Relaxed structures: amorphous SiO2/HfO2 with an oxide layer of 75% V and 25% Ga

Each slab has the added oxide between SiO2 below and HfO2 above. Learned potentials melted, quenched and relaxed it. DFT then relaxed only its middle, for up to 12 steps.

A slab (Ga2Hf24O114Si24V6), relaxed in r2SCAN:
170
Lattice="10.5 0 0 0 10.5 0 0 0 30" pbc="T T F"
O 3.506 0.895 5.327
O 6.03 0.002 5.455
O 0.724 1.404 5.478
O 8.492 1.073 5.555
O 3.828 8.836 5.766
Si 4.524 10.298 5.99
Si 2.151 1.126 6.21
Si 9.848 1.529 6.335
O 1.508 7.546 6.328
Si 7.138 0.727 6.4
O 4.62 3.964 6.44
O 7.426 4.479 6.384
O 1.972 4.996 6.536
O 9.909 5.659 6.618
O 9.697 3.078 6.741
Si 2.565 8.672 6.811
O 1.912 10.171 6.932
O 6.497 2.115 6.971
Si 6.124 3.7 7.042
Si 0.924 6.165 7.002
O 2.488 2.455 7.106
Si 3.104 3.962 7.107
Si 8.919 4.444 7.089
O 4.598 0.019 7.628
O 9.974 0.565 7.648
O 7.571 10.186 7.584
O 3.237 8.404 8.285
Si 8.942 10.105 8.466
O 6.092 4.233 8.586
O 3.309 4.565 8.572
O 0.801 6.593 8.571
O 8.658 4.427 8.708
O 9.435 8.549 8.7
Si 4.135 9.627 8.913
Si 7.245 4.911 9.495
O 6.934 6.527 9.509
Si 10.391 7.52 9.541
O 5.42 8.827 9.538
O 2.538 2.629 9.92
O 3.491 0.112 10.022
O 9.301 0.212 9.952
Si 3.11 4.135 10.108
Si 6.538 7.919 10.282
O 0.739 8.675 10.333
O 9.734 6.458 10.614
O 7.861 8.768 10.671
Si 2.613 1.266 10.758
Si 0.032 10.073 10.794
O 4.486 4.234 10.921
O 1.137 0.695 10.99
O 7.061 4.332 11.018
O 2.085 5.077 10.959
O 6.125 7.655 11.835
Si 5.716 4.145 11.975
O 3.117 1.776 12.192
Si 9.725 5.955 12.182
O 9.94 9.669 12.273
O 9.596 4.286 12.442
Si 2.211 5.831 12.401
O 3.293 7.002 12.459
O 5.585 2.641 12.644
Hf 7.954 8.668 12.674
O 0.691 6.361 12.802
O 8.625 6.778 12.994
O 5.594 5.237 13.145
Ga 4.992 6.966 13.097
O 6.826 10.245 13.123
Si 4.288 1.877 13.274
O 10.313 1.353 13.601
O 4.439 0.332 13.715
V 9.611 2.992 13.688
O 2.4 4.8 13.655
Si 10.204 10.209 13.841
O 8.068 2.562 14.211
Si 5.685 9.929 14.197
O 5.502 8.32 14.311
O 8.923 9.473 14.419
O 1.092 9.674 14.515
O 3.814 2.706 14.579
O 10.417 3.746 14.936
Hf 1.385 5.242 15.252
O 2.299 7.101 15.354
Ga 7.506 1.427 15.618
O 6.12 0.183 15.669
V 2.071 8.762 15.701
O 10.26 6.232 16.008
O 3.533 9.558 15.951
Si 3.793 3.218 16.088
O 7.409 5.765 16.221
O 9.07 0.837 16.343
O 4.872 4.445 16.302
O 2.341 3.935 16.475
O 7.089 2.905 16.694
V 6.495 4.463 16.939
V 8.866 6.669 16.862
O 1.222 1.476 17.095
O 4.104 1.993 17.064
O 8.873 8.316 17.18
O 1.361 8.777 17.23
Hf 4.615 0.122 17.42
V 10.221 0.932 17.582
O 4.292 8.601 18.352
Hf 1.527 3.154 18.493
O 8.928 6.147 18.453
O 6.183 0.296 18.601
O 9.865 2.173 18.643
O 6.485 4.779 18.582
O 0.448 4.693 18.694
O 3.079 0.136 18.833
O 6.901 8.203 18.89
O 10.246 10.153 18.887
O 3.225 3.797 19.156
Hf 1.963 8.646 19.21
Hf 8.921 8.354 19.354
O 2.748 6.944 19.614
V 5.406 8.322 19.598
O 0.257 7.602 19.742
O 1.351 1.947 20.282
Hf 10.266 5.628 20.348
O 5.237 6.804 20.344
Hf 3.429 5.295 20.436
Hf 6.561 0.803 20.501
Hf 6.975 5.475 20.499
Hf 9.956 0.925 20.562
Hf 3.078 0.967 20.618
O 8.264 1.81 20.63
O 4.896 1.743 20.726
O 8.417 6.953 20.722
O 8.622 9.753 20.848
O 8.655 4.434 20.905
O 5.235 9.547 20.887
O 1.786 9.742 20.93
O 5.229 4.453 21.031
O 1.539 4.727 21.042
O 3.34 0.362 22.603
O 6.843 0.363 22.604
O 10.345 0.364 22.599
O 3.331 5.613 22.595
O 6.836 5.612 22.591
O 10.346 5.612 22.595
O 3.343 3.086 22.796
O 6.847 3.087 22.793
O 10.345 3.086 22.797
O 3.339 8.337 22.796
O 6.84 8.336 22.787
O 10.339 8.338 22.79
Hf 1.593 4.204 23.083
Hf 5.093 4.202 23.077
Hf 8.597 4.201 23.08
Hf 1.589 9.454 23.084
Hf 5.09 9.454 23.087
Hf 8.591 9.454 23.083
Hf 3.344 1.617 24.186
Hf 6.846 1.619 24.186
Hf 10.345 1.615 24.187
Hf 3.337 6.864 24.18
Hf 6.838 6.867 24.176
Hf 10.339 6.868 24.18
O 5.086 5.573 24.546
O 8.59 5.576 24.547
O 1.592 0.323 24.558
O 5.093 0.324 24.56
O 8.598 0.324 24.556
O 1.596 2.766 24.613
O 5.097 2.766 24.606
O 8.594 2.767 24.613
O 1.59 5.574 24.557
O 1.585 8.017 24.61
O 5.091 8.014 24.608
O 8.586 8.016 24.607

A slab (Ga2Hf24O114Si24V6), relaxed in r2SCAN:
170
Lattice="10.5 0 0 0 10.5 0 0 0 30" pbc="T T F"
O 4.682 3.587 5.429
O 3.889 1.062 5.513
O 7.399 4.626 5.541
O 5.248 6.187 5.506
O 4.439 8.883 5.603
O 0.279 1.008 5.946
O 2.062 2.992 5.866
Si 5.783 4.693 5.924
O 9.86 3.636 6.117
Si 3.622 2.554 6.152
O 8.658 9.953 6.202
O 9.553 6.292 6.275
Si 5.192 7.603 6.301
Si 4.602 10.347 6.31
Si 0.587 2.57 6.438
Si 8.778 4.847 6.441
O 6.201 0.14 6.478
O 6.732 8.081 6.578
O 0.325 8.695 6.713
Si 10.162 10.208 6.743
Si 7.301 9.563 6.981
Si 10.303 7.266 7.366
O 5.727 4.439 7.517
O 4.367 7.405 7.671
O 3.867 2.398 7.772
O 4.069 10.345 7.856
O 8.222 4.952 7.988
O 1.017 6.368 7.982
O 0.714 2.523 8.053
O 10.142 0.188 8.297
O 9.318 7.638 8.611
O 7.586 9.566 8.583
Si 6.739 4.906 8.674
Si 4.22 1.172 8.797
Si 10.347 1.604 9.064
Si 4.479 6.776 9.145
O 3.247 5.705 9.271
O 5.982 6.197 9.282
O 8.947 2.359 9.357
Si 1.65 5.957 9.425
O 5.691 1.351 9.486
Si 8.503 8.649 9.568
O 6.855 3.899 9.901
O 3.213 0.966 10.042
O 0.959 4.665 10.155
O 4.25 7.835 10.338
O 0.602 1.409 10.448
O 1.391 7.213 10.44
Si 8.139 3.16 10.515
O 7.544 7.854 10.62
O 9.476 9.492 10.576
Si 6.158 1.166 11.048
O 9.072 4.287 11.221
O 6.485 10.115 11.286
O 7.467 2.022 11.458
Si 3.48 0.747 11.637
Si 0.152 4.468 11.573
Si 4.109 8.178 11.912
Si 6.96 8.7 11.884
O 4.872 1.51 11.987
Si 0.712 1.566 12.047
O 3.6 9.687 12.014
Si 1.294 7.186 12.058
Si 9.697 9.475 12.196
O 0.462 3.123 12.421
O 2.246 1.33 12.462
O 0.584 5.768 12.475
O 5.628 7.995 12.526
O 2.879 7.266 12.621
O 0.37 8.403 12.562
O 10.177 0.463 12.664
O 8.258 9.003 12.848
O 6.692 4.139 13.335
O 1.74 10.136 14.507
O 4.654 5.28 14.634
V 6.218 4.613 14.759
O 4.245 8.355 15.021
O 7.347 5.893 15.342
Hf 3.325 6.688 15.307
O 1.439 7.54 15.407
O 4.14 1.962 15.468
O 1.421 2.079 15.643
O 8.947 8.243 15.699
O 2.06 4.811 15.819
V 1.644 0.295 15.926
O 6.397 3.264 15.973
V 0.02 7.571 16.318
O 6.148 0.301 16.418
V 5.392 1.912 16.427
O 9.996 5.967 16.361
V 7.735 7.205 16.39
Ga 4.838 9.333 16.401
O 6.389 8.095 16.572
V 1.607 3.465 16.68
O 0.263 10.075 16.705
O 3.176 10.306 16.779
O 3.795 6.671 17.174
O 0.192 3.697 17.597
O 0.109 7.733 18.01
O 2.71 3.528 18.07
O 8.082 6.649 18.066
O 4.953 1.716 18.185
O 1.467 1.316 18.383
O 8.556 1.344 18.404
O 4.998 9.453 18.374
Hf 9.936 5.454 18.472
O 8.388 9.375 18.454
O 8.286 4.218 18.609
O 5.213 4.539 18.598
Hf 10.28 0.045 18.73
Hf 6.859 0.227 18.658
Hf 3.346 5.45 18.676
Hf 3.161 0.198 18.866
O 1.395 5.825 18.931
O 1.637 9.374 18.999
Ga 6.827 5.289 19.105
Hf 1.474 2.803 19.889
Hf 8.56 2.716 19.976
Hf 4.98 2.932 19.986
O 6.541 6.906 19.987
O 3.324 7.057 19.955
Hf 1.214 7.691 19.974
Hf 8.354 8.057 19.968
O 6.673 1.655 20.075
Hf 4.953 8.228 20.058
O 10.312 1.551 20.205
O 3.266 1.738 20.194
O 9.837 6.7 20.171
O 10.283 4.075 20.305
O 10.104 9.266 20.413
O 6.722 9.472 20.41
O 3.265 4.239 20.459
O 3.58 9.627 20.54
O 6.739 4.105 20.567
O 1.486 3 22.107
O 4.985 2.999 22.106
O 8.48 3.001 22.109
O 1.495 8.25 22.103
O 4.997 8.249 22.108
O 8.491 8.252 22.104
O 1.488 0.279 22.297
O 4.989 0.278 22.304
O 8.488 0.282 22.301
O 1.489 5.528 22.301
O 4.992 5.529 22.303
O 8.49 5.529 22.302
Hf 3.239 4.415 22.588
Hf 6.739 4.414 22.591
Hf 10.238 4.415 22.59
Hf 3.239 9.665 22.587
Hf 6.739 9.665 22.59
Hf 10.238 9.666 22.583
Hf 1.486 1.75 23.69
Hf 4.986 1.753 23.692
Hf 8.485 1.751 23.694
Hf 1.492 7.003 23.689
Hf 4.994 7.002 23.693
Hf 8.492 7.002 23.691
O 3.233 0.607 24.113
O 6.737 0.604 24.118
O 10.238 0.604 24.114
O 3.234 3.05 24.064
O 6.729 3.047 24.067
O 10.231 3.047 24.064
O 3.241 5.859 24.113
O 6.743 5.855 24.118
O 10.243 5.856 24.117
O 3.244 8.301 24.064
O 6.745 8.298 24.066
O 10.242 8.298 24.056

A slab (Ga2Hf24O114Si24V6), relaxed in r2SCAN:
170
Lattice="10.5 0 0 0 10.5 0 0 0 30" pbc="T T F"
O 6.951 3.549 5.416
O 6.337 0.711 5.486
O 8.089 6.135 5.742
O 4.456 2.57 5.787
O 9.718 8.455 5.799
Si 6.037 2.273 5.928
O 7.079 8.586 5.968
O 1.895 8.942 5.95
O 0.237 0.528 6.093
Si 8.378 7.651 6.334
O 2.039 2.406 6.423
Si 7.242 4.876 6.388
Si 0.393 9.435 6.392
Si 6.135 9.835 6.407
O 3.613 6.975 6.478
O 4.548 9.423 6.458
O 5.799 5.492 6.782
Si 3.227 8.515 6.805
O 9.952 2.892 6.914
Si 0.662 1.818 6.999
Si 3.451 2.865 7.042
O 3.433 4.455 7.324
Si 4.321 5.8 7.348
O 6.229 2.314 7.525
O 8.01 4.345 7.733
O 8.595 7.397 7.921
O 6.647 10.227 7.905
O 0.296 9.447 8.005
Si 8.977 3.139 8.197
O 2.76 8.645 8.379
Si 6.831 1.205 8.526
O 3.767 2.085 8.46
O 0.946 1.65 8.61
O 8.358 1.677 8.628
O 4.397 6.359 8.845
Si 1.286 8.733 9.067
O 0.512 7.299 9.243
Si 9.366 7.258 9.333
O 9.672 3.624 9.581
O 5.823 1.184 9.827
Si 4.38 1.938 9.947
Si 1.541 2.053 10.112
O 8.834 5.957 10.137
O 8.893 8.515 10.219
O 1.752 3.657 10.427
Si 4.552 6.501 10.44
O 1.29 9.47 10.47
O 2.99 1.339 10.559
O 7.346 3.681 10.73
Si 8.784 4.428 10.671
O 4.725 3.296 10.76
O 4.86 8.038 10.838
O 5.81 5.664 11.005
O 3.23 5.842 11.095
O 0.51 1.391 11.171
Si 5.949 4.119 11.431
Si 2.108 4.787 11.563
Si 0.702 10.366 11.691
O 0.856 5.84 11.816
Si 8.61 8.816 11.777
O 7.084 9.363 11.854
Si 5.574 8.747 12.132
O 9.244 4.441 12.238
O 9.769 9.85 12.233
O 4.567 9.95 12.549
O 8.805 7.43 12.676
V 9.938 5.974 12.828
O 1.843 10.257 12.81
O 5.915 3.948 13.048
O 2.448 4.06 12.964
Si 3.327 0.121 13.339
O 5.84 7.652 13.263
O 3.58 1.718 13.368
Si 2.821 2.952 14.104
O 10.458 5.886 14.311
O 7.738 5.515 14.377
O 9.361 1.827 14.521
V 6.501 4.412 14.677
Hf 7.188 7.504 14.718
O 1.49 2.34 14.814
O 3.271 10.06 14.861
O 8.459 8.909 14.967
O 3.765 3.587 15.236
V 10.419 2.172 15.634
O 7.051 3.113 15.585
O 5.376 8.098 15.735
O 5.53 5.344 15.754
O 0.444 10.371 15.834
O 10.094 3.816 16.138
V 2.114 9.918 16.167
Hf 8.915 9.979 16.548
O 7.155 0.303 16.611
O 7.345 7.042 16.727
O 2.327 8.358 16.755
Ga 6.745 1.971 17.034
Hf 4.114 4.315 17.051
V 5.553 7.249 17.139
O 9.521 1.438 17.184
O 2.676 0.482 17.324
O 2.19 3.948 17.465
Ga 0.117 4.858 17.512
O 3.969 6.421 17.555
O 5.162 2.675 17.719
O 8.901 8.901 18.245
O 5.917 8.471 18.345
O 9.228 5.824 18.441
O 1.205 6.119 18.435
O 6.275 5.853 18.577
O 1.09 9.313 18.721
O 7.41 2.288 18.806
Hf 7.877 7.211 18.828
Hf 2.459 7.687 18.764
O 1.031 1.614 18.851
Hf 9.399 1.999 19.079
O 10.388 3.802 19.125
V 2.26 0.353 19.262
Hf 2.125 3.283 19.33
O 3.547 9.541 19.257
O 4.048 4.173 19.413
O 3.436 1.645 19.732
Hf 5.553 2.358 19.859
O 3.955 7.269 20.148
O 9.29 0.427 20.191
Hf 5.199 5.668 20.224
Hf 0.046 5.849 20.182
Hf 5.232 9.06 20.222
Hf 10.227 9.202 20.201
O 9.199 7.426 20.425
O 5.997 0.441 20.466
O 1.267 7.485 20.597
O 6.541 7.464 20.649
O 6.365 3.975 20.721
O 1.463 0.092 20.753
O 1.513 4.402 20.788
O 0.04 2.233 22.335
O 5.288 2.234 22.341
O 0.04 5.734 22.336
O 5.289 5.733 22.342
O 0.04 9.233 22.337
O 5.29 9.232 22.341
O 2.567 2.228 22.537
O 7.815 2.228 22.537
O 2.567 5.729 22.535
O 7.816 5.729 22.536
O 2.568 9.229 22.533
O 7.817 9.228 22.537
Hf 1.455 0.478 22.82
Hf 6.704 0.477 22.826
Hf 1.454 3.978 22.82
Hf 6.703 3.979 22.825
Hf 1.454 7.478 22.819
Hf 6.703 7.478 22.825
Hf 4.04 2.227 23.926
Hf 9.292 2.228 23.921
Hf 4.039 5.728 23.925
Hf 9.291 5.728 23.922
Hf 4.039 9.227 23.924
Hf 9.292 9.226 23.923
O 0.087 0.482 24.293
O 2.895 0.478 24.348
O 5.335 0.48 24.298
O 8.147 0.478 24.349
O 0.087 3.98 24.292
O 2.894 3.979 24.347
O 5.335 3.98 24.299
O 8.147 3.979 24.347
O 0.087 7.481 24.294
O 2.894 7.478 24.347
O 5.335 7.481 24.299
O 8.146 7.477 24.35

A slab (Ga2Hf24O114Si24V6), relaxed in r2SCAN:
170
Lattice="10.5 0 0 0 10.5 0 0 0 30" pbc="T T F"
O 7.549 8.555 5.388
O 10.416 8.448 5.525
O 9.002 6.321 5.57
O 5.518 10.246 5.733
O 6.22 2.295 5.92
Si 8.935 7.883 5.93
O 3.552 1.296 6.03
O 8.865 1.651 6.113
O 2.268 9.375 6.142
O 2.024 6.709 6.182
O 0.997 1.225 6.258
O 0.493 4.634 6.328
Si 5.123 1.172 6.41
O 8.237 4.099 6.38
Si 1.264 8.144 6.429
Si 6.49 9.203 6.467
Si 7.66 2.62 6.632
Si 9.44 5.14 6.598
Si 2.34 0.419 6.664
Si 1.809 5.321 7.049
Si 10.136 1.412 7.083
O 5.609 8.139 7.323
O 3.163 4.462 7.351
O 8.773 8.165 7.538
O 7.305 10.165 7.516
O 9.89 0.076 7.962
O 5.156 1.197 8.048
O 0.75 8.021 7.978
O 10.246 2.674 8.112
O 9.471 5.821 8.076
O 7.465 2.416 8.236
Si 8.641 9.618 8.24
O 2.434 0.303 8.274
O 1.423 5.681 8.602
O 5.323 3.706 8.748
Si 4.047 4.688 8.743
O 4.529 6.225 8.754
Si 0.167 6.698 8.774
Si 5.025 7.752 8.799
Si 6.013 2.256 8.945
O 3.753 8.69 9.215
Si 2.845 9.976 9.588
Si 10.358 2.806 9.702
O 8.324 9.462 9.827
O 6.217 7.892 9.896
O 1.398 2.52 10.147
O 3.313 4.324 10.141
O 10.467 7.104 10.279
O 9.384 1.731 10.414
O 9.967 4.244 10.373
O 3.771 0.401 10.532
O 6.186 1.864 10.482
O 1.492 9.673 10.461
Si 7.339 8.606 10.834
Si 2.383 3.423 11.082
O 8.353 7.611 11.622
Si 9.917 7.285 11.777
Si 9.35 1.595 12.029
O 1.484 4.357 12.049
Si 10.368 4.401 11.964
O 6.604 9.395 12.021
Si 1.064 9.843 12.03
Si 3.596 0.858 12.069
Si 6.342 1.736 12.07
O 3.166 2.417 12.065
O 10.437 0.462 12.398
O 7.832 1.193 12.447
O 9.947 5.845 12.541
O 0.372 8.421 12.472
O 5.094 0.903 12.711
O 9.719 3.068 12.675
O 2.466 10.373 12.748
O 6.272 3.212 12.787
Ga 6.8 9.37 13.823
O 7.172 7.625 14.263
V 6.653 3.511 14.472
O 7.728 4.907 14.541
O 8.171 10.18 14.892
O 7.486 2.194 15.063
O 5.691 10.112 15.09
O 5.271 3.577 15.368
V 7.701 6.457 15.359
O 9.396 7.12 15.385
O 5.708 6.299 15.671
V 7.329 0.597 16.069
O 3.844 8.214 16.091
O 3.333 5.269 16.186
V 4.34 6.598 16.529
O 2.847 2.135 16.709
V 0.002 7.269 16.736
O 1.083 8.545 16.679
Ga 3.957 3.577 16.771
O 5.79 1.281 16.891
Hf 4.729 9.865 16.875
O 0.794 5.827 16.956
O 7.706 6.104 17.047
O 6.873 9.345 17.269
O 8.253 1.019 17.414
O 4.887 6.178 18.185
O 3.079 10.411 18.184
O 5.375 3.627 18.277
Hf 1.823 1.986 18.382
O 10.017 7.59 18.413
O 4.897 8.55 18.448
O 0.501 0.346 18.544
O 7.961 3.698 18.465
O 2.878 3.903 18.482
O 0.387 3.568 18.59
Hf 6.729 2.057 18.674
Hf 6.787 5.337 18.732
O 2.438 7.203 18.65
Hf 1.546 9.028 18.764
Hf 1.553 5.37 18.896
V 6.662 8.987 18.96
O 5.88 0.231 19.094
O 7.188 7.332 19.22
O 8.185 9.389 19.896
O 8.314 1.837 20.039
O 3.098 1.871 19.972
Hf 9.424 3.643 19.98
Hf 4.103 7.215 19.996
Hf 4.158 0.087 20.115
Hf 9.668 0.367 20.092
Hf 4.193 3.766 20.093
O 8.306 5.432 20.18
Hf 9.097 7.309 20.168
O 2.93 8.999 20.345
O 3.003 5.475 20.403
O 0.241 5.609 20.419
O 5.624 2.254 20.51
O 5.564 5.422 20.486
O 0.229 8.975 20.469
O 0.299 2.012 20.598
O 5.543 8.865 20.642
O 4.39 0.258 22.185
O 9.641 0.256 22.177
O 4.385 3.761 22.187
O 9.637 3.764 22.177
O 4.386 7.258 22.186
O 9.638 7.257 22.177
O 1.668 0.253 22.376
O 6.915 0.255 22.378
O 1.665 3.752 22.379
O 6.912 3.757 22.382
O 1.665 7.252 22.381
O 6.914 7.255 22.382
Hf 0.555 2.002 22.661
Hf 5.802 2.005 22.671
Hf 0.552 5.503 22.664
Hf 5.8 5.507 22.672
Hf 0.555 9.002 22.662
Hf 5.803 9.006 22.67
Hf 3.137 0.252 23.768
Hf 8.391 0.254 23.762
Hf 3.136 3.752 23.771
Hf 8.39 3.756 23.764
Hf 3.137 7.252 23.771
Hf 8.391 7.254 23.765
O 4.433 2.006 24.142
O 9.685 2.008 24.131
O 4.431 5.507 24.145
O 9.683 5.508 24.138
O 4.433 9.005 24.142
O 9.685 9.004 24.133
O 1.991 2.001 24.192
O 7.246 2.005 24.192
O 1.99 5.5 24.194
O 7.243 5.505 24.195
O 1.991 9.004 24.192
O 7.245 9.007 24.193

A slab (Ga2Hf24O114Si24V6), relaxed in r2SCAN:
170
Lattice="10.5 0 0 0 10.5 0 0 0 30" pbc="T T F"
O 5.884 4.93 5.399
O 6.747 2.186 5.486
O 7.482 9.965 5.552
O 4.007 6.961 5.684
O 6.456 7.503 5.697
O 4.28 2.982 5.848
O 2.08 8.963 5.892
O 2.395 1.121 5.968
O 1.597 6.34 6.021
Si 5.82 3.424 6.055
O 1.711 3.65 6.052
Si 5.43 6.338 6.127
Si 7.099 0.85 6.352
Si 2.645 7.499 6.373
O 8.898 7.745 6.41
Si 7.484 8.54 6.363
Si 2.865 2.581 6.488
O 9.919 5.189 6.471
Si 1.023 4.974 6.663
Si 1.762 10.338 6.722
O 0.201 0.15 7.052
O 5.765 0.5 7.252
Si 9.241 6.435 7.3
O 8.332 1.097 7.372
O 6.34 3.605 7.596
O 5.428 6.012 7.742
O 7.07 8.876 7.911
O 7.943 5.783 7.992
O 2.886 7.628 7.978
O 3.097 2.569 8.088
Si 9.657 0.679 8.182
O 2.472 10.2 8.166
O 1.308 4.886 8.265
Si 6.574 5.019 8.379
O 10.321 6.966 8.422
Si 6.027 9.979 8.502
Si 3.154 8.936 8.9
O 10.076 2.051 8.976
O 4.735 9.194 9.03
O 9.953 9.991 9.343
Si 0.353 5.663 9.36
Si 3.081 3.168 9.609
O 6.714 0.311 9.694
O 9.569 4.744 9.87
O 6.79 4.816 9.954
O 3.522 4.655 10.136
O 2.056 8.793 10.144
O 1.572 3.251 10.233
O 1.507 0.77 10.262
Si 0.539 2.049 10.29
O 4.031 2.108 10.377
O 7.929 2.604 10.424
Si 0.792 9.823 10.358
Si 8.189 4.2 10.564
O 1.261 6.043 10.623
Si 7.246 1.216 10.917
Si 2.597 5.398 11.315
O 10.276 1.982 11.711
O 3.567 6.694 11.729
O 8.268 0.327 11.778
O 6.048 1.569 11.92
Si 4.452 1.75 11.885
O 0.162 9.803 11.876
O 8.264 4.67 12.104
O 3.818 0.27 12.311
Si 9.747 0.572 12.386
O 2.253 4.629 12.678
O 5.858 5.449 12.91
O 4.055 2.744 13.058
V 4.599 6.636 13.128
Si 7.259 4.759 13.351
O 5.306 8.073 13.582
V 3.442 0.377 14.017
O 9.648 0.819 13.956
Ga 2.518 3.302 13.96
O 6.946 3.321 13.951
O 2.085 1.384 14.144
O 7.992 5.724 14.471
O 3.732 6.39 14.564
O 3.108 9.32 14.625
O 4.933 0.825 14.782
O 0.666 3.562 14.881
Ga 10.066 2.113 15.106
Hf 6.606 1.896 15.23
Hf 4.389 8.079 15.58
O 7.555 0.145 15.709
O 3.116 3.472 15.839
V 7.611 6.579 15.937
O 8.199 8.186 15.916
O 8.472 2.611 16.031
O 5.957 6.689 16.063
O 1.223 6.352 16.321
Hf 1.378 4.421 16.584
O 0.993 9.071 16.592
O 2.9 0.809 16.702
O 0.205 1.293 16.66
O 5.769 2.577 16.849
O 5.567 9.313 16.838
V 7.288 9.512 16.938
V 1.372 0.199 17.139
O 3.225 7.815 17.14
Si 1.605 7.656 17.179
O 8.118 5.636 17.305
Hf 3.936 2.396 17.506
O 10.331 4.069 17.715
Hf 8.564 3.377 17.863
O 2.488 3.806 18.268
O 7.355 8.207 18.283
O 7.238 0.122 18.382
O 1.105 7.511 18.692
O 1.434 0.258 18.821
O 4.237 0.561 18.933
O 6.886 4.223 18.909
O 8.914 2.036 19.227
Hf 7.33 6.384 19.16
Hf 5.574 9.37 19.205
O 5.327 7.307 19.396
O 4.553 3.094 19.494
O 9.059 6.596 19.953
O 9.53 9.517 20.026
Hf 8.272 0.44 20.194
Hf 2.74 4.036 20.236
Hf 2.773 0.25 20.327
Hf 0.037 7.858 20.294
V 5.925 3.871 20.36
O 4.368 5.169 20.599
O 4.068 9.131 20.578
O 2.194 2.181 20.826
O 6.735 2.413 20.835
O 1.993 5.904 20.792
Hf 3.884 7.12 20.801
O 6.798 9.573 20.754
O 6.743 5.485 20.908
O 1.606 9.139 20.918
O 0.172 0.474 22.472
O 5.424 0.471 22.474
O 0.169 3.961 22.482
O 5.42 3.961 22.476
O 0.171 7.46 22.471
O 5.422 7.461 22.469
O 2.697 0.464 22.663
O 7.947 0.467 22.67
O 2.693 3.96 22.676
O 7.945 3.964 22.679
O 2.693 7.458 22.66
O 7.944 7.465 22.667
Hf 1.581 9.212 22.949
Hf 1.577 2.211 22.962
Hf 6.829 2.215 22.964
Hf 1.577 5.708 22.961
Hf 6.829 5.713 22.959
Hf 6.832 9.216 22.957
Hf 4.162 7.458 24.049
Hf 4.163 0.461 24.053
Hf 9.416 0.465 24.057
Hf 4.165 3.959 24.059
Hf 9.413 3.963 24.065
Hf 9.413 7.464 24.054
O 0.205 2.211 24.436
O 5.453 2.213 24.433
O 0.203 5.716 24.433
O 5.453 5.712 24.425
O 0.205 9.216 24.416
O 5.453 9.212 24.421
O 3.014 2.207 24.488
O 8.265 2.214 24.492
O 3.015 5.714 24.485
O 8.263 5.719 24.487
O 3.014 9.209 24.474
O 8.266 9.214 24.485
